Relaxed crystal structures

TiTaN (P31m), relaxed in r2SCAN:
{"group": "P31m", "cell": {"a": 5.23, "c": 4.822}, "sites": [["Ta", "3c", 0.3349, 0, 0.25], ["Ti", "3c", 0.6632, 0, 0.756], ["N", "2b", "1/3", "2/3", 0.5149], ["N", "1a", 0, 0, 0.9901]]}

Ti4Ta3N7 (R3), relaxed in r2SCAN:
{"group": "R3", "cell": {"a": 8.068, "c": 7.465}, "sites": [["Ti", "3a", 0, 0, 0], ["Ti", "9b", 0.5696, 0.8534, -0.0243], ["Ta", "9b", 0.4222, 0.1396, -0.0155], ["N", "3a", 0, 0, 0.4807], ["N", "9b", 0.5687, 0.8568, 0.4845], ["N", "9b", 0.4265, 0.1485, 0.4835]]}

PaTaN3 (R3c), relaxed in r2SCAN:
{"group": "R3c", "cell": {"a": 5.649, "c": 14.007}, "sites": [["Pa", "6a", 0, 0, 0.275], ["Ta", "6a", 0, 0, 0.0003], ["N", "18b", 0.4012, 0.0173, 0.2319]]}

PaTaN3 (Pnma), relaxed in r2SCAN:
{"group": "Pnma", "cell": {"a": 5.752, "b": 7.869, "c": 5.524}, "sites": [["Pa", "4c", 0.0709, 0.25, 0.4861], ["Ta", "4a", 0, 0, 0], ["N", "4c", 0.4607, 0.25, 0.6169], ["N", "8d", 0.1926, 0.5604, 0.6879]]}

Pa4Ta4N11 (Pm), relaxed in r2SCAN:
{"group": "Pm", "cell": {"a": 5.743, "b": 7.751, "c": 5.567, "beta": 90.29}, "sites": [["Pa", "1a", 0.0709, 0, 0.4861], ["Pa", "1a", 0.5619, 0, 0.0271], ["Pa", "1b", 0.431, 0.5, 0.9991], ["Pa", "1b", 0.9283, 0.5, 0.5261], ["Ta", "2c", 0.0014, 0.2518, 0.0198], ["Ta", "2c", 0.4997, 0.2474, 0.5161], ["N", "1a", 0.4547, 0, 0.6411], ["N", "1b", 0.0332, 0.5, 0.1324], ["N", "1b", 0.5337, 0.5, 0.4018], ["N", "2c", 0.1873, 0.3058, 0.7066], ["N", "2c", 0.304, 0.1866, 0.2054], ["N", "2c", 0.807, 0.1903, 0.3285], ["N", "2c", 0.6919, 0.2982, 0.8319]]}

Zr6Ta4N5 (Amm2), relaxed in r2SCAN:
{"group": "Amm2", "cell": {"a": 4.656, "b": 4.66, "c": 20.26}, "sites": [["Zr", "2a", 0, 0, 0], ["Zr", "2b", 0.5, 0, 0.4988], ["Zr", "2b", 0.5, 0, 0.1164], ["Zr", "2a", 0, 0, 0.6098], ["Zr", "2a", 0, 0, 0.2307], ["Zr", "2b", 0.5, 0, 0.731], ["Ta", "2b", 0.5, 0, 0.3281], ["Ta", "2a", 0, 0, 0.8229], ["Ta", "2a", 0, 0, 0.3976], ["Ta", "2b", 0.5, 0, 0.8969], ["N", "2b", 0.5, 0, 0.0054], ["N", "2a", 0, 0, 0.5039], ["N", "2a", 0, 0, 0.114], ["N", "2b", 0.5, 0, 0.6139], ["N", "2b", 0.5, 0, 0.2221]]}

Ti6Ta4N5 (Amm2), relaxed in r2SCAN:
{"group": "Amm2", "cell": {"a": 4.158, "b": 4.171, "c": 21.759}, "sites": [["Ti", "2a", 0, 0, 0], ["Ti", "2b", 0.5, 0, 0.5003], ["Ti", "2b", 0.5, 0, 0.0999], ["Ti", "2a", 0, 0, 0.5921], ["Ti", "2a", 0, 0, 0.1951], ["Ti", "2b", 0.5, 0, 0.6955], ["Ta", "2b", 0.5, 0, 0.2926], ["Ta", "2a", 0, 0, 0.7966], ["Ta", "2a", 0, 0, 0.3999], ["Ta", "2b", 0.5, 0, 0.8989], ["N", "2b", 0.5, 0, -0.0009], ["N", "2a", 0, 0, 0.4977], ["N", "2a", 0, 0, 0.0968], ["N", "2b", 0.5, 0, 0.597], ["N", "2b", 0.5, 0, 0.1942]]}

Zr4Ta2N3 (P4mm), relaxed in r2SCAN:
{"group": "P4mm", "cell": {"a": 3.279, "c": 12.31}, "sites": [["Zr", "1a", 0, 0, 0], ["Zr", "1b", 0.5, 0.5, 0.1922], ["Zr", "1a", 0, 0, 0.3808], ["Zr", "1b", 0.5, 0.5, 0.5638], ["Ta", "1a", 0, 0, 0.7134], ["Ta", "1b", 0.5, 0.5, 0.8343], ["N", "1b", 0.5, 0.5, 0.013], ["N", "1a", 0, 0, 0.1926], ["N", "1b", 0.5, 0.5, 0.3729]]}

Zr4Ta2N3 (P4mm), relaxed in PBEsol:
{"group": "P4mm", "cell": {"a": 3.257, "c": 12.188}, "sites": [["Zr", "1a", 0, 0, 0], ["Zr", "1b", 0.5, 0.5, 0.1876], ["Zr", "1a", 0, 0, 0.3725], ["Zr", "1b", 0.5, 0.5, 0.5606], ["Ta", "1a", 0, 0, 0.7078], ["Ta", "1b", 0.5, 0.5, 0.8293], ["N", "1b", 0.5, 0.5, 0.0056], ["N", "1a", 0, 0, 0.188], ["N", "1b", 0.5, 0.5, 0.3724]]}

Zr7Ta3N5 (Amm2), relaxed in r2SCAN:
{"group": "Amm2", "cell": {"a": 4.653, "b": 4.651, "c": 20.639}, "sites": [["Zr", "2a", 0, 0, 0], ["Zr", "2b", 0.5, 0, 0.4988], ["Zr", "2b", 0.5, 0, 0.1153], ["Zr", "2a", 0, 0, 0.6081], ["Zr", "2a", 0, 0, 0.2248], ["Zr", "2b", 0.5, 0, 0.725], ["Ta", "2b", 0.5, 0, 0.3252], ["Zr", "2a", 0, 0, 0.8202], ["Ta", "2a", 0, 0, 0.4002], ["Ta", "2b", 0.5, 0, 0.8995], ["N", "2b", 0.5, 0, 0.0059], ["N", "2a", 0, 0, 0.5042], ["N", "2a", 0, 0, 0.1117], ["N", "2b", 0.5, 0, 0.6115], ["N", "2b", 0.5, 0, 0.2196]]}

Zr5Ta3N4 (P4mm), relaxed in r2SCAN:
{"group": "P4mm", "cell": {"a": 3.274, "c": 16.315}, "sites": [["Zr", "1a", 0, 0, 0], ["Zr", "1b", 0.5, 0.5, 0.1408], ["Zr", "1a", 0, 0, 0.2863], ["Zr", "1b", 0.5, 0.5, 0.4217], ["Zr", "1a", 0, 0, 0.5639], ["Ta", "1b", 0.5, 0.5, 0.6804], ["Ta", "1a", 0, 0, 0.778], ["Ta", "1b", 0.5, 0.5, 0.8751], ["N", "1b", 0.5, 0.5, 0.0073], ["N", "1a", 0, 0, 0.1438], ["N", "1b", 0.5, 0.5, 0.2821], ["N", "1a", 0, 0, 0.4236]]}

Zr7Ta3N5 (P4mm), relaxed in r2SCAN:
{"group": "P4mm", "cell": {"a": 3.274, "c": 20.755}, "sites": [["Zr", "1a", 0, 0, 0], ["Zr", "1b", 0.5, 0.5, 0.1078], ["Zr", "1a", 0, 0, 0.2211], ["Zr", "1b", 0.5, 0.5, 0.3317], ["Zr", "1a", 0, 0, 0.4362], ["Zr", "1b", 0.5, 0.5, 0.5496], ["Zr", "1a", 0, 0, 0.6535], ["Ta", "1b", 0.5, 0.5, 0.7476], ["Ta", "1a", 0, 0, 0.824], ["Ta", "1b", 0.5, 0.5, 0.8999], ["N", "1b", 0.5, 0.5, 0.002], ["N", "1a", 0, 0, 0.1119], ["N", "1b", 0.5, 0.5, 0.2193], ["N", "1a", 0, 0, 0.3289], ["N", "1b", 0.5, 0.5, 0.4417]]}

Zr5Ta3N4 (P4/mmm), relaxed in r2SCAN:
{"group": "P4/mmm", "cell": {"a": 3.287, "c": 16.408}, "sites": [["Zr", "1a", 0, 0, 0], ["Zr", "2h", 0.5, 0.5, 0.1426], ["Zr", "2g", 0, 0, 0.2763], ["Ta", "2h", 0.5, 0.5, 0.4057], ["Ta", "1b", 0, 0, 0.5], ["N", "2g", 0, 0, 0.1373], ["N", "2h", 0.5, 0.5, 0.2755]]}

Zr5Ta3N4 (P4mm), relaxed in r2SCAN:
{"group": "P4mm", "cell": {"a": 3.27, "c": 16.495}, "sites": [["Zr", "1a", 0, 0, 0], ["Zr", "1b", 0.5, 0.5, 0.1445], ["Zr", "1a", 0, 0, 0.286], ["Zr", "1b", 0.5, 0.5, 0.4208], ["Zr", "1a", 0, 0, 0.563], ["Ta", "1b", 0.5, 0.5, 0.6857], ["Ta", "1a", 0, 0, 0.7811], ["Ta", "1b", 0.5, 0.5, 0.8766], ["N", "1b", 0.5, 0.5, 0.0103], ["N", "1a", 0, 0, 0.1446], ["N", "1b", 0.5, 0.5, 0.2787], ["N", "1b", 0.5, 0.5, 0.5545]]}
